Relaxed structures from a DFT study of these cases:
- the reaction O-H* + HfCl4 → O-HfCl3* + HCl on amorphous Ta2O5 with 4.7 OH per nm²
- the reaction HfCl4 → HfCl3* + Cl* on amorphous Ta2O5 with 4.7 OH per nm²
- HfCl4 adsorbed on amorphous Ta2O5 with 4.7 OH per nm²

They can include metastable forms and reference structures, such as a clean host or a free molecule. Learned potentials proposed many of the starting structures, and made any amorphous part.

A slab (Cl4H12HfO66Ta24), relaxed in r2SCAN+rVV10 with the first 49 atoms held:
107
Lattice="11.1278 0 0 -0.443 11.4116 0 0 0 30" pbc="T T F"
H 3.724 9.519 6
H 2.882 7.387 6.176
O 2.842 9.295 6.318
O 2.924 6.495 6.567
H 0.595 9.244 6.573
H 1.854 0.684 7.546
O 0.745 9.534 7.479
H 6.773 5.905 7.679
O 9.882 7.999 7.74
O 7.698 6.181 7.752
O 4.599 10.292 7.785
O 2.536 0.328 8.125
O 4.84 5.154 8.054
Ta 2.679 9.712 8.248
Ta 3.183 6.081 8.387
O 7.596 0.341 8.471
O 9.711 10.951 8.577
H 5.228 4.592 8.747
O 1.61 5.16 8.701
O 10.525 2.332 8.774
O 10.202 5.142 8.752
Ta 9.133 6.652 8.841
O 3.209 7.957 8.753
Ta 5.841 0.005 9.033
O 1.934 2.64 8.963
Ta 10.502 9.309 9.037
O 4.866 1.625 9.154
Ta 9.224 1.087 9.33
Ta 0.372 3.85 9.551
O 7.918 2.576 9.663
O 1.227 9.526 9.707
Ta 3.028 1.444 9.814
O 8.508 8.423 9.819
O 3.427 10.754 9.916
O -0.254 7.551 10.128
O 3.652 5.792 10.381
O 8.093 5.994 10.474
O 5.946 4.169 10.618
O 5.814 10.594 10.649
Ta 7.89 4.029 10.814
O 9.86 3.814 10.904
O 9.649 0.663 11.041
O 5.704 8.032 10.97
O 10.435 9.963 11.014
O 1.763 1.004 11.234
O 3.557 2.826 11.165
O 1.224 3.877 11.188
Ta 7.494 7.897 11.373
O 2.809 8.551 11.393
Ta 4.338 4.6 11.538
Ta 0.804 8.48 11.547
Ta 4.375 9.521 11.564
Ta 0.208 0.012 12.242
O 1.298 6.816 12.544
O 7.674 9.393 12.483
O 3.814 11.186 12.51
O -0.06 2.028 12.599
O 7.965 3.574 12.588
Ta 1.933 2.703 12.728
O 1.017 10.003 12.696
O 5.413 5.491 12.838
O 10.285 8.061 12.762
O 2.95 4.64 13.017
O 7.746 6.813 13.006
Ta 9.977 3.574 13.06
O 10.018 5.418 13.052
O 4.853 8.932 13.275
O 3.562 2.293 13.669
O 9.701 11.005 13.662
O 1.648 0.858 13.758
O 0.812 3.918 13.859
Ta 1.744 5.808 14.013
Ta 3.523 0.368 14.081
Ta 9.589 7.028 14.109
O 7.348 0.238 14.171
Ta 8.112 10.196 14.192
Ta 6.557 5.804 14.301
O 3.024 7.123 14.588
O 9.273 3.131 14.725
O 3.034 10.023 14.922
O 8.686 8.505 14.967
O 0.082 6.554 15.093
Ta 4.203 8.527 15.069
O 6.395 4.119 15.166
O 8.361 5.674 15.18
O 5.636 7.025 15.243
O 4.936 0.798 15.362
O 6.11 9.605 15.397
Ta 6.661 0.409 16.011
Ta 8.036 3.801 16.112
O 1.939 5.267 16.057
H 6.455 9.1 16.148
O 8.193 10.939 16.143
H 2.756 4.982 16.48
O 7.406 2.056 16.557
H 8.524 10.428 16.889
O 4.321 8.649 17.01
Cl 10.419 3.97 17.192
Hf 0.453 6.255 17.223
Cl 1.252 8.513 17.198
H 3.474 8.571 17.481
O 5.732 11.024 17.645
O 7.591 4.642 17.722
H 5.245 10.185 17.741
Cl 9.466 7.11 18.009
H 8.071 5.328 18.211
Cl 1.687 5.633 19.116

A slab (Cl4H12HfO66Ta24), relaxed in r2SCAN+rVV10 with the first 49 atoms held:
107
Lattice="11.1278 0 0 -0.443 11.4116 0 0 0 30" pbc="T T F"
H 3.724 9.519 6
H 2.882 7.387 6.176
O 2.842 9.295 6.318
O 2.924 6.495 6.567
H 0.595 9.244 6.573
H 1.854 0.684 7.546
O 0.745 9.534 7.479
H 6.773 5.905 7.679
O 9.882 7.999 7.74
O 7.698 6.181 7.752
O 4.599 10.292 7.785
O 2.536 0.328 8.125
O 4.84 5.154 8.054
Ta 2.679 9.712 8.248
Ta 3.183 6.081 8.387
O 7.596 0.341 8.471
O 9.711 10.951 8.577
H 5.228 4.592 8.747
O 1.61 5.16 8.701
O 10.525 2.332 8.774
O 10.202 5.142 8.752
Ta 9.133 6.652 8.841
O 3.209 7.957 8.753
Ta 5.841 0.005 9.033
O 1.934 2.64 8.963
Ta 10.502 9.309 9.037
O 4.866 1.625 9.154
Ta 9.224 1.087 9.33
Ta 0.372 3.85 9.551
O 7.918 2.576 9.663
O 1.227 9.526 9.707
Ta 3.028 1.444 9.814
O 8.508 8.423 9.819
O 3.427 10.754 9.916
O -0.254 7.551 10.128
O 3.652 5.792 10.381
O 8.093 5.994 10.474
O 5.946 4.169 10.618
O 5.814 10.594 10.649
Ta 7.89 4.029 10.814
O 9.86 3.814 10.904
O 9.649 0.663 11.041
O 5.704 8.032 10.97
O 10.435 9.963 11.014
O 1.763 1.004 11.234
O 3.557 2.826 11.165
O 1.224 3.877 11.188
Ta 7.494 7.897 11.373
O 2.809 8.551 11.393
Ta 4.334 4.61 11.548
Ta 0.817 8.465 11.54
Ta 4.36 9.546 11.651
Ta 0.236 0.012 12.212
O -0.072 2.034 12.537
O 1.324 6.763 12.451
O 7.759 9.384 12.475
O 8.001 3.518 12.59
O 3.745 11.201 12.602
Ta 1.937 2.697 12.696
O 1.014 9.994 12.693
O 10.319 8.077 12.78
O 2.921 4.617 12.93
O 9.978 5.439 12.939
O 5.387 5.476 12.907
Ta 10.029 3.593 12.98
O 7.726 6.824 13.005
O 4.769 8.951 13.375
O 1.621 0.876 13.68
O 9.758 11.097 13.705
O 3.51 2.36 13.759
O 0.776 3.918 13.804
Ta 1.735 5.827 13.98
Ta 9.68 6.971 14.103
Ta 3.457 0.409 14.195
Ta 8.274 10.119 14.184
O 6.782 11.257 14.212
Ta 6.511 5.939 14.338
O 2.961 7.084 14.616
O 9.414 3.198 14.768
O 0.167 6.484 14.963
O 8.722 8.444 14.981
O 2.922 10.069 15.008
H 3.154 3.814 15.095
O 8.367 5.68 15.136
O 5.66 7.233 15.246
Ta 4.054 8.548 15.233
O 4.973 0.838 15.35
O 6.316 4.327 15.361
O 2.645 4.472 15.616
Ta 8.072 3.796 15.936
Ta 6.628 0.341 16.027
O 5.479 9.752 16.148
O 8.114 10.763 16.153
O 7.432 2.035 16.255
Cl 2.28 1.453 16.571
H 8.403 10.245 16.91
O 3.608 8.142 17.019
H 5.504 9.502 17.083
H 3.076 7.452 17.445
Hf 2.205 3.758 17.457
O 8.595 4.279 17.65
O 6.444 0.045 17.929
Cl 1.553 5.998 18.006
H 9.429 4.075 18.113
Cl 0.187 3.021 18.544
H 6.641 0.716 18.587
Cl 4.165 3.607 18.683

A slab (Cl4H12HfO66Ta24), relaxed in r2SCAN+rVV10 with the first 49 atoms held:
107
Lattice="11.1278 0 0 -0.443 11.4116 0 0 0 30" pbc="T T F"
H 3.724 9.519 6
H 2.882 7.387 6.176
O 2.842 9.295 6.318
O 2.924 6.495 6.567
H 0.595 9.244 6.573
H 1.854 0.684 7.546
O 0.745 9.534 7.479
H 6.773 5.905 7.679
O 9.882 7.999 7.74
O 7.698 6.181 7.752
O 4.599 10.292 7.785
O 2.536 0.328 8.125
O 4.84 5.154 8.054
Ta 2.679 9.712 8.248
Ta 3.183 6.081 8.387
O 7.596 0.341 8.471
O 9.711 10.951 8.577
H 5.228 4.592 8.747
O 1.61 5.16 8.701
O 10.525 2.332 8.774
O 10.202 5.142 8.752
Ta 9.133 6.652 8.841
O 3.209 7.957 8.753
Ta 5.841 0.005 9.033
O 1.934 2.64 8.963
Ta 10.502 9.309 9.037
O 4.866 1.625 9.154
Ta 9.224 1.087 9.33
Ta 0.372 3.85 9.551
O 7.918 2.576 9.663
O 1.227 9.526 9.707
Ta 3.028 1.444 9.814
O 8.508 8.423 9.819
O 3.427 10.754 9.916
O -0.254 7.551 10.128
O 3.652 5.792 10.381
O 8.093 5.994 10.474
O 5.946 4.169 10.618
O 5.814 10.594 10.649
Ta 7.89 4.029 10.814
O 9.86 3.814 10.904
O 9.649 0.663 11.041
O 5.704 8.032 10.97
O 10.435 9.963 11.014
O 1.763 1.004 11.234
O 3.557 2.826 11.165
O 1.224 3.877 11.188
Ta 7.494 7.897 11.373
O 2.809 8.551 11.393
Ta 4.338 4.6 11.539
Ta 0.804 8.479 11.547
Ta 4.375 9.52 11.564
Ta 0.207 0.012 12.243
O 1.299 6.816 12.545
O 7.674 9.393 12.483
O 3.814 11.185 12.511
O -0.06 2.028 12.598
O 7.965 3.575 12.588
Ta 1.933 2.702 12.728
O 1.017 10.003 12.696
O 5.413 5.493 12.837
O 10.285 8.061 12.762
O 2.951 4.639 13.017
O 7.746 6.814 13.006
Ta 9.977 3.574 13.06
O 10.019 5.418 13.052
O 4.852 8.93 13.275
O 3.563 2.291 13.668
O 9.7 11.005 13.662
O 1.648 0.857 13.758
O 0.812 3.917 13.859
Ta 1.743 5.807 14.013
Ta 3.522 0.366 14.081
Ta 9.588 7.028 14.109
O 7.345 0.236 14.172
Ta 8.111 10.196 14.192
Ta 6.558 5.804 14.3
O 3.024 7.12 14.589
O 9.272 3.13 14.724
O 3.034 10.02 14.921
O 8.687 8.506 14.966
O 0.081 6.554 15.094
Ta 4.202 8.525 15.069
O 6.396 4.118 15.163
O 8.361 5.674 15.18
O 5.637 7.024 15.244
O 4.934 0.796 15.363
O 6.111 9.604 15.398
Ta 6.66 0.408 16.012
Ta 8.035 3.799 16.112
O 1.937 5.266 16.058
H 6.456 9.098 16.149
O 8.193 10.941 16.142
H 2.753 4.982 16.484
O 7.405 2.055 16.557
H 8.526 10.431 16.888
O 4.319 8.648 17.01
Cl 10.416 3.97 17.192
Hf 0.45 6.255 17.222
Cl 1.25 8.513 17.199
H 3.471 8.575 17.48
O 5.732 11.024 17.646
O 7.586 4.642 17.719
H 5.247 10.183 17.744
Cl 9.463 7.111 18.005
H 8.061 5.331 18.209
Cl 1.681 5.634 19.118

A slab (Cl4H12HfO66Ta24), relaxed in r2SCAN+rVV10 with the first 49 atoms held:
107
Lattice="11.1278 0 0 -0.443 11.4116 0 0 0 30" pbc="T T F"
H 3.724 9.519 6
H 2.882 7.387 6.176
O 2.842 9.295 6.318
O 2.924 6.495 6.567
H 0.595 9.244 6.573
H 1.854 0.684 7.546
O 0.745 9.534 7.479
H 6.773 5.905 7.679
O 9.882 7.999 7.74
O 7.698 6.181 7.752
O 4.599 10.292 7.785
O 2.536 0.328 8.125
O 4.84 5.154 8.054
Ta 2.679 9.712 8.248
Ta 3.183 6.081 8.387
O 7.596 0.341 8.471
O 9.711 10.951 8.577
H 5.228 4.592 8.747
O 1.61 5.16 8.701
O 10.525 2.332 8.774
O 10.202 5.142 8.752
Ta 9.133 6.652 8.841
O 3.209 7.957 8.753
Ta 5.841 0.005 9.033
O 1.934 2.64 8.963
Ta 10.502 9.309 9.037
O 4.866 1.625 9.154
Ta 9.224 1.087 9.33
Ta 0.372 3.85 9.551
O 7.918 2.576 9.663
O 1.227 9.526 9.707
Ta 3.028 1.444 9.814
O 8.508 8.423 9.819
O 3.427 10.754 9.916
O -0.254 7.551 10.128
O 3.652 5.792 10.381
O 8.093 5.994 10.474
O 5.946 4.169 10.618
O 5.814 10.594 10.649
Ta 7.89 4.029 10.814
O 9.86 3.814 10.904
O 9.649 0.663 11.041
O 5.704 8.032 10.97
O 10.435 9.963 11.014
O 1.763 1.004 11.234
O 3.557 2.826 11.165
O 1.224 3.877 11.188
Ta 7.494 7.897 11.373
O 2.809 8.551 11.393
Ta 0.796 8.441 11.54
Ta 4.336 4.62 11.558
Ta 4.369 9.519 11.59
Ta -0.224 11.407 12.236
O 1.262 6.75 12.374
O 7.687 9.404 12.48
O 3.781 11.171 12.536
O -0.033 2.026 12.561
O 8.014 3.5 12.579
Ta 1.968 2.696 12.708
O 10.206 8.063 12.69
O 0.979 9.976 12.728
O 5.379 5.528 12.881
Ta 10.035 3.583 12.974
O 2.928 4.575 12.953
O 9.994 5.417 12.997
O 7.698 6.815 12.99
O 4.802 8.962 13.345
O 3.584 2.258 13.667
O 9.664 11.118 13.688
O 1.63 0.857 13.773
O 0.809 3.901 13.852
Ta 1.69 5.817 13.957
Ta 3.48 0.357 14.107
Ta 9.638 7.015 14.09
Ta 8.161 10.158 14.184
Ta 6.495 5.933 14.346
O 3.056 7.059 14.312
O 6.635 11.247 14.298
O 9.397 3.16 14.74
O 0.177 6.694 14.853
O 8.656 8.489 14.952
O 2.901 10.006 14.961
O 8.348 5.684 15.131
Ta 4.023 8.49 15.076
O 6.327 4.266 15.223
O 5.646 7.241 15.273
O 4.79 0.755 15.504
Ta 8.058 3.753 15.907
O 2.238 5.156 15.861
H 1.933 4.254 16.041
Ta 6.501 0.33 16.144
O 7.356 2.016 16.243
O 5.326 9.642 16.201
O 7.948 10.715 16.206
H 5.954 9.066 16.657
O 3.131 7.807 16.795
H 8.396 10.313 16.956
O 8.748 4.254 17.546
H 3.116 8.431 17.538
H 9.456 4.862 17.835
Cl 4.882 5.378 17.831
Hf 2.534 5.919 17.892
Cl 0.109 6.464 17.871
O 6.312 0.161 18.004
Cl 2.001 3.721 18.624
H 5.624 10.994 18.726
Cl 2.794 7.327 19.798

A slab (Cl4H12HfO66Ta24), relaxed in r2SCAN+rVV10 with the first 49 atoms held:
107
Lattice="11.1278 0 0 -0.443 11.4116 0 0 0 30" pbc="T T F"
H 3.724 9.519 6
H 2.882 7.387 6.176
O 2.842 9.295 6.318
O 2.924 6.495 6.567
H 0.595 9.244 6.573
H 1.854 0.684 7.546
O 0.745 9.534 7.479
H 6.773 5.905 7.679
O 9.882 7.999 7.74
O 7.698 6.181 7.752
O 4.599 10.292 7.785
O 2.536 0.328 8.125
O 4.84 5.154 8.054
Ta 2.679 9.712 8.248
Ta 3.183 6.081 8.387
O 7.596 0.341 8.471
O 9.711 10.951 8.577
H 5.228 4.592 8.747
O 1.61 5.16 8.701
O 10.525 2.332 8.774
O 10.202 5.142 8.752
Ta 9.133 6.652 8.841
O 3.209 7.957 8.753
Ta 5.841 0.005 9.033
O 1.934 2.64 8.963
Ta 10.502 9.309 9.037
O 4.866 1.625 9.154
Ta 9.224 1.087 9.33
Ta 0.372 3.85 9.551
O 7.918 2.576 9.663
O 1.227 9.526 9.707
Ta 3.028 1.444 9.814
O 8.508 8.423 9.819
O 3.427 10.754 9.916
O -0.254 7.551 10.128
O 3.652 5.792 10.381
O 8.093 5.994 10.474
O 5.946 4.169 10.618
O 5.814 10.594 10.649
Ta 7.89 4.029 10.814
O 9.86 3.814 10.904
O 9.649 0.663 11.041
O 5.704 8.032 10.97
O 10.435 9.963 11.014
O 1.763 1.004 11.234
O 3.557 2.826 11.165
O 1.224 3.877 11.188
Ta 7.494 7.897 11.373
O 2.809 8.551 11.393
Ta 0.8 8.45 11.539
Ta 4.333 4.612 11.556
Ta 4.372 9.522 11.59
Ta 0.218 0 12.233
O 1.256 6.752 12.381
O 7.706 9.406 12.465
O 3.774 11.174 12.532
O -0.042 2.027 12.555
O 8.003 3.494 12.579
Ta 1.957 2.696 12.712
O 10.227 8.076 12.71
O 0.991 9.987 12.719
O 5.384 5.485 12.9
Ta 10.029 3.59 12.973
O 2.933 4.578 12.981
O 9.953 5.424 12.96
O 7.689 6.818 12.994
O 4.842 8.983 13.338
O 3.574 2.26 13.673
O 9.679 11.113 13.69
O 1.621 0.863 13.769
O 0.79 3.916 13.82
Ta 1.678 5.818 13.956
Ta 3.471 0.354 14.103
Ta 9.617 7.01 14.077
Ta 8.17 10.158 14.177
O 3.036 7.123 14.281
O 6.654 11.256 14.271
Ta 6.495 5.918 14.358
O 9.403 3.172 14.746
O 0.138 6.606 14.85
O 8.631 8.477 14.943
O 2.902 10.009 14.963
O 8.35 5.67 15.128
Ta 4.032 8.5 15.056
O 6.31 4.305 15.333
O 5.645 7.221 15.28
O 4.795 0.754 15.486
Ta 8.071 3.756 15.923
O 2.142 5.304 15.909
H 2.889 4.691 16.037
Ta 6.51 0.329 16.115
O 7.361 2.013 16.189
O 5.377 9.655 16.16
O 7.971 10.727 16.189
H 6.018 9.076 16.59
O 3.328 7.837 16.855
H 8.43 10.325 16.934
Cl 0.306 7.808 17.542
O 8.695 4.202 17.599
H 3.454 8.455 17.59
Cl 4.123 4.826 17.95
Hf 2.119 6.248 17.886
O 6.329 0.183 17.98
H 9.561 4.41 18.006
Cl 0.586 4.565 18.679
H 5.689 11.022 18.72
Cl 2.841 7.333 19.869

A slab (Cl4H12HfO66Ta24), relaxed in r2SCAN+rVV10 with the first 49 atoms held:
107
Lattice="11.1278 0 0 -0.443 11.4116 0 0 0 30" pbc="T T F"
H 3.724 9.519 6
H 2.882 7.387 6.176
O 2.842 9.295 6.318
O 2.924 6.495 6.567
H 0.595 9.244 6.573
H 1.854 0.684 7.546
O 0.745 9.534 7.479
H 6.773 5.905 7.679
O 9.882 7.999 7.74
O 7.698 6.181 7.752
O 4.599 10.292 7.785
O 2.536 0.328 8.125
O 4.84 5.154 8.054
Ta 2.679 9.712 8.248
Ta 3.183 6.081 8.387
O 7.596 0.341 8.471
O 9.711 10.951 8.577
H 5.228 4.592 8.747
O 1.61 5.16 8.701
O 10.525 2.332 8.774
O 10.202 5.142 8.752
Ta 9.133 6.652 8.841
O 3.209 7.957 8.753
Ta 5.841 0.005 9.033
O 1.934 2.64 8.963
Ta 10.502 9.309 9.037
O 4.866 1.625 9.154
Ta 9.224 1.087 9.33
Ta 0.372 3.85 9.551
O 7.918 2.576 9.663
O 1.227 9.526 9.707
Ta 3.028 1.444 9.814
O 8.508 8.423 9.819
O 3.427 10.754 9.916
O -0.254 7.551 10.128
O 3.652 5.792 10.381
O 8.093 5.994 10.474
O 5.946 4.169 10.618
O 5.814 10.594 10.649
Ta 7.89 4.029 10.814
O 9.86 3.814 10.904
O 9.649 0.663 11.041
O 5.704 8.032 10.97
O 10.435 9.963 11.014
O 1.763 1.004 11.234
O 3.557 2.826 11.165
O 1.224 3.877 11.188
Ta 7.494 7.897 11.373
O 2.809 8.551 11.393
Ta 0.794 8.435 11.548
Ta 4.332 4.612 11.555
Ta 4.367 9.523 11.574
Ta -0.226 11.405 12.235
O 1.229 6.758 12.388
O 7.704 9.407 12.456
O 3.767 11.155 12.533
O -0.039 2.031 12.557
O 8.01 3.496 12.58
Ta 1.958 2.7 12.711
O 10.2 8.084 12.711
O 0.986 9.982 12.723
O 5.378 5.486 12.906
Ta 10.037 3.593 12.971
O 2.926 4.568 12.954
O 9.952 5.429 12.986
O 7.668 6.818 13.002
O 4.852 8.979 13.339
O 3.584 2.242 13.649
O 9.674 11.113 13.687
O 1.614 0.867 13.777
O 0.794 3.922 13.837
Ta 1.72 5.815 13.979
Ta 3.459 0.35 14.098
Ta 9.631 7.015 14.089
O 3.097 7.116 14.158
Ta 8.166 10.154 14.175
O 6.643 11.237 14.249
Ta 6.48 5.925 14.362
O 9.401 3.165 14.743
O 0.157 6.66 14.877
O 8.593 8.461 14.937
O 2.877 9.982 14.933
Ta 4.033 8.506 15.013
O 8.337 5.665 15.143
O 6.302 4.281 15.301
O 5.589 7.167 15.341
O 4.797 0.737 15.469
O 2.366 5.37 15.812
Ta 8.055 3.747 15.903
Ta 6.506 0.32 16.109
O 5.361 9.622 16.129
O 7.355 2.012 16.233
O 7.954 10.734 16.181
H 1.753 5.012 16.469
H 2.798 6.733 16.463
H 5.992 9.065 16.601
O 2.994 7.711 16.72
H 8.462 10.374 16.919
Cl -0.315 9.513 17.314
O 8.666 4.231 17.591
H 9.339 4.85 17.908
O 6.267 0.117 17.965
Cl 0.423 6.252 18.038
Hf 1.635 8.4 18.099
Cl 2.824 10.488 18.157
H 5.136 11.023 18.42
Cl 2.048 8.048 20.364

A slab (H12O66Ta24), relaxed in r2SCAN+rVV10 with the first 49 atoms held:
102
Lattice="11.1278 0 0 -0.443 11.4116 0 0 0 30" pbc="T T F"
H 3.724 9.519 6
H 2.882 7.387 6.176
O 2.842 9.295 6.318
O 2.924 6.495 6.567
H 0.595 9.244 6.573
H 1.854 0.684 7.546
O 0.745 9.534 7.479
H 6.773 5.905 7.679
O 9.882 7.999 7.74
O 7.698 6.181 7.752
O 4.599 10.292 7.785
O 2.536 0.328 8.125
O 4.84 5.154 8.054
Ta 2.679 9.712 8.248
Ta 3.183 6.081 8.387
O 7.596 0.341 8.471
O 9.711 10.951 8.577
H 5.228 4.592 8.747
O 1.61 5.16 8.701
O 10.525 2.332 8.774
O 10.202 5.142 8.752
Ta 9.133 6.652 8.841
O 3.209 7.957 8.753
Ta 5.841 0.005 9.033
O 1.934 2.64 8.963
Ta 10.502 9.309 9.037
O 4.866 1.625 9.154
Ta 9.224 1.087 9.33
Ta 0.372 3.85 9.551
O 7.918 2.576 9.663
O 1.227 9.526 9.707
Ta 3.028 1.444 9.814
O 8.508 8.423 9.819
O 3.427 10.754 9.916
O -0.254 7.551 10.128
O 3.652 5.792 10.381
O 8.093 5.994 10.474
O 5.946 4.169 10.618
O 5.814 10.594 10.649
Ta 7.89 4.029 10.814
O 9.86 3.814 10.904
O 9.649 0.663 11.041
O 5.704 8.032 10.97
O 10.435 9.963 11.014
O 1.763 1.004 11.234
O 3.557 2.826 11.165
O 1.224 3.877 11.188
Ta 7.494 7.897 11.373
O 2.809 8.551 11.393
Ta 4.314 4.606 11.556
Ta 0.809 8.418 11.571
Ta 4.361 9.523 11.551
Ta -0.217 11.394 12.228
O 1.322 6.833 12.543
O 7.661 9.397 12.492
O 3.795 11.187 12.502
O -0.045 2.022 12.58
O 7.999 3.515 12.586
Ta 1.947 2.723 12.722
O 10.224 8.063 12.725
O 1.011 9.981 12.71
O 2.903 4.63 12.948
O 5.381 5.484 12.892
Ta 10.02 3.588 12.977
O 9.946 5.421 13.013
O 7.692 6.827 13.024
O 4.825 8.954 13.281
O 3.587 2.304 13.655
O 9.704 11.005 13.661
O 1.656 0.873 13.77
O 0.769 3.928 13.835
Ta 3.517 0.395 14.067
Ta 1.714 5.792 14.13
Ta 9.626 7.029 14.112
O 7.365 0.247 14.173
Ta 8.128 10.186 14.19
Ta 6.502 5.883 14.334
O 2.938 7.254 14.612
O 9.366 3.138 14.758
O 0.106 6.579 14.978
O 8.706 8.514 15.003
O 2.993 10.086 14.985
Ta 4.152 8.576 15.058
O 8.337 5.677 15.191
O 6.336 4.218 15.262
O 5.589 7.091 15.313
O 4.939 0.811 15.367
O 6.104 9.642 15.411
O 2.386 5.004 15.749
Ta 8.071 3.76 15.939
Ta 6.654 0.413 15.989
O 8.208 10.978 16.144
H 6.44 9.12 16.151
H 3.069 5.304 16.351
O 7.366 2.089 16.521
H 8.51 10.466 16.898
O 4.156 8.675 17.037
H 3.348 8.999 17.446
O 8.712 4.314 17.623
H 5.276 10.196 17.742
O 5.759 11.036 17.659
H 9.232 5.097 17.816

A slab (Cl4H12HfO66Ta24), relaxed in r2SCAN+rVV10 with the first 49 atoms held:
107
Lattice="11.1278 0 0 -0.443 11.4116 0 0 0 30" pbc="T T F"
H 3.724 9.519 6
H 2.882 7.387 6.176
O 2.842 9.295 6.318
O 2.924 6.495 6.567
H 0.595 9.244 6.573
H 1.854 0.684 7.546
O 0.745 9.534 7.479
H 6.773 5.905 7.679
O 9.882 7.999 7.74
O 7.698 6.181 7.752
O 4.599 10.292 7.785
O 2.536 0.328 8.125
O 4.84 5.154 8.054
Ta 2.679 9.712 8.248
Ta 3.183 6.081 8.387
O 7.596 0.341 8.471
O 9.711 10.951 8.577
H 5.228 4.592 8.747
O 1.61 5.16 8.701
O 10.525 2.332 8.774
O 10.202 5.142 8.752
Ta 9.133 6.652 8.841
O 3.209 7.957 8.753
Ta 5.841 0.005 9.033
O 1.934 2.64 8.963
Ta 10.502 9.309 9.037
O 4.866 1.625 9.154
Ta 9.224 1.087 9.33
Ta 0.372 3.85 9.551
O 7.918 2.576 9.663
O 1.227 9.526 9.707
Ta 3.028 1.444 9.814
O 8.508 8.423 9.819
O 3.427 10.754 9.916
O -0.254 7.551 10.128
O 3.652 5.792 10.381
O 8.093 5.994 10.474
O 5.946 4.169 10.618
O 5.814 10.594 10.649
Ta 7.89 4.029 10.814
O 9.86 3.814 10.904
O 9.649 0.663 11.041
O 5.704 8.032 10.97
O 10.435 9.963 11.014
O 1.763 1.004 11.234
O 3.557 2.826 11.165
O 1.224 3.877 11.188
Ta 7.494 7.897 11.373
O 2.809 8.551 11.393
Ta 0.818 8.469 11.525
Ta 4.362 4.672 11.597
Ta 4.384 9.501 11.575
O 1.228 6.698 12.2
Ta -0.317 11.395 12.283
O 11.038 2.012 12.514
O 7.735 9.348 12.491
O 3.761 11.112 12.533
O 8.058 3.604 12.613
Ta 1.996 2.617 12.663
O 0.975 9.98 12.727
O 5.411 5.673 12.863
O 7.841 6.677 12.859
O 10.253 8.021 12.878
Ta 10.083 3.575 12.984
O 2.929 4.556 12.957
O 10.39 5.444 13.259
O 4.783 8.893 13.337
O 9.538 11.061 13.629
O 3.543 2.153 13.657
O 1.519 0.829 13.755
Ta 1.453 5.689 13.757
O 0.851 3.735 13.854
Ta 3.334 0.219 14.068
O 2.801 7.095 14.116
Ta 6.577 6.139 14.327
Ta 9.677 7.05 14.306
Ta 8.154 9.943 14.313
O 6.619 10.998 14.285
O 9.41 3.087 14.699
O 7.937 8.062 14.797
O 2.755 9.913 14.907
Ta 3.853 8.35 14.953
O 6.252 4.393 15.06
O 8.401 5.59 15.106
O 0.297 6.517 15.212
O 5.382 7.102 15.353
O 4.625 0.622 15.472
H 3.2 4.655 15.625
O 2.343 5.094 15.607
Ta 7.879 3.62 15.689
Cl 10.292 9.099 15.654
O 7.153 1.886 15.802
Ta 6.335 0.162 16.046
O 5.1 9.585 16.223
O 7.778 10.544 16.285
O 2.781 7.776 16.659
H 5.716 9.003 16.685
H 8.272 10.236 17.05
Hf 1.433 6.143 17.151
H 2.707 8.464 17.333
O 8.065 3.957 17.506
Cl -0.089 4.309 17.582
O 6.283 0.318 17.923
H 8.92 4.232 17.892
Cl 0.299 7.724 18.528
Cl 3.063 5.333 18.645
H 6.81 0.584 18.676

A slab (H12O66Ta24), relaxed in r2SCAN+rVV10 with the first 49 atoms held:
102
Lattice="11.1278 0 0 -0.443 11.4116 0 0 0 30" pbc="T T F"
H 3.724 9.519 6
H 2.882 7.387 6.176
O 2.842 9.295 6.318
O 2.924 6.495 6.567
H 0.595 9.244 6.573
H 1.854 0.684 7.546
O 0.745 9.534 7.479
H 6.773 5.905 7.679
O 9.882 7.999 7.74
O 7.698 6.181 7.752
O 4.599 10.291 7.785
O 2.536 0.328 8.125
O 4.84 5.154 8.054
Ta 2.679 9.712 8.248
Ta 3.183 6.081 8.387
O 7.596 0.341 8.471
O 9.711 10.951 8.577
H 5.228 4.593 8.747
O 1.61 5.16 8.701
O 10.525 2.332 8.774
O 10.202 5.142 8.752
Ta 9.133 6.652 8.841
O 3.209 7.957 8.753
Ta 5.841 0.005 9.033
O 1.934 2.64 8.963
Ta 10.502 9.309 9.037
O 4.866 1.625 9.154
Ta 9.224 1.087 9.33
Ta 0.371 3.85 9.551
O 7.918 2.576 9.663
O 1.227 9.525 9.707
Ta 3.028 1.444 9.814
O 8.508 8.423 9.819
O 3.427 10.754 9.916
O -0.254 7.551 10.129
O 3.652 5.793 10.381
O 8.093 5.995 10.474
O 5.946 4.169 10.618
O 5.814 10.594 10.649
Ta 7.89 4.029 10.814
O 9.86 3.814 10.904
O 9.649 0.663 11.041
O 5.704 8.032 10.97
O 10.435 9.963 11.014
O 1.763 1.004 11.234
O 3.557 2.826 11.165
O 1.224 3.877 11.188
Ta 7.494 7.897 11.373
O 2.809 8.551 11.393
Ta 0.811 8.428 11.545
Ta 4.328 4.612 11.551
Ta 4.378 9.512 11.612
Ta -0.208 11.405 12.217
O 1.215 6.759 12.402
O 7.702 9.409 12.468
O 3.763 11.203 12.512
O -0.041 2.03 12.561
O 8.009 3.507 12.583
Ta 1.954 2.715 12.717
O 10.201 8.102 12.715
O 0.994 9.984 12.724
O 5.372 5.517 12.887
Ta 10.042 3.594 12.972
O 2.921 4.594 12.951
O 9.953 5.433 12.995
O 7.694 6.827 13.001
O 4.825 8.997 13.341
O 3.57 2.279 13.682
O 9.699 11.11 13.693
O 1.624 0.87 13.77
O 0.791 3.925 13.84
Ta 1.749 5.841 14.013
Ta 3.471 0.368 14.081
Ta 9.651 7.023 14.083
O 3.073 7.153 14.205
Ta 8.193 10.159 14.161
Ta 6.486 5.957 14.327
O 6.701 11.305 14.254
O 9.393 3.176 14.746
O 0.149 6.664 14.915
O 8.653 8.491 14.971
O 2.897 10.062 15.01
Ta 3.997 8.528 15.144
O 8.329 5.69 15.166
O 6.289 4.29 15.261
O 5.663 7.248 15.276
O 4.822 0.781 15.466
O 2.338 5.284 15.817
Ta 8.02 3.771 15.874
Ta 6.524 0.347 16.078
O 5.421 9.686 16.127
O 7.996 10.758 16.178
O 7.362 2.039 16.271
H 1.88 4.597 16.308
H 6.098 9.09 16.469
H 2.982 6.871 16.755
O 3.335 7.782 16.759
H 8.411 10.335 16.933
O 8.598 4.245 17.605
H 8.862 5.118 17.903
O 6.332 0.135 17.971
H 5.463 10.819 18.428
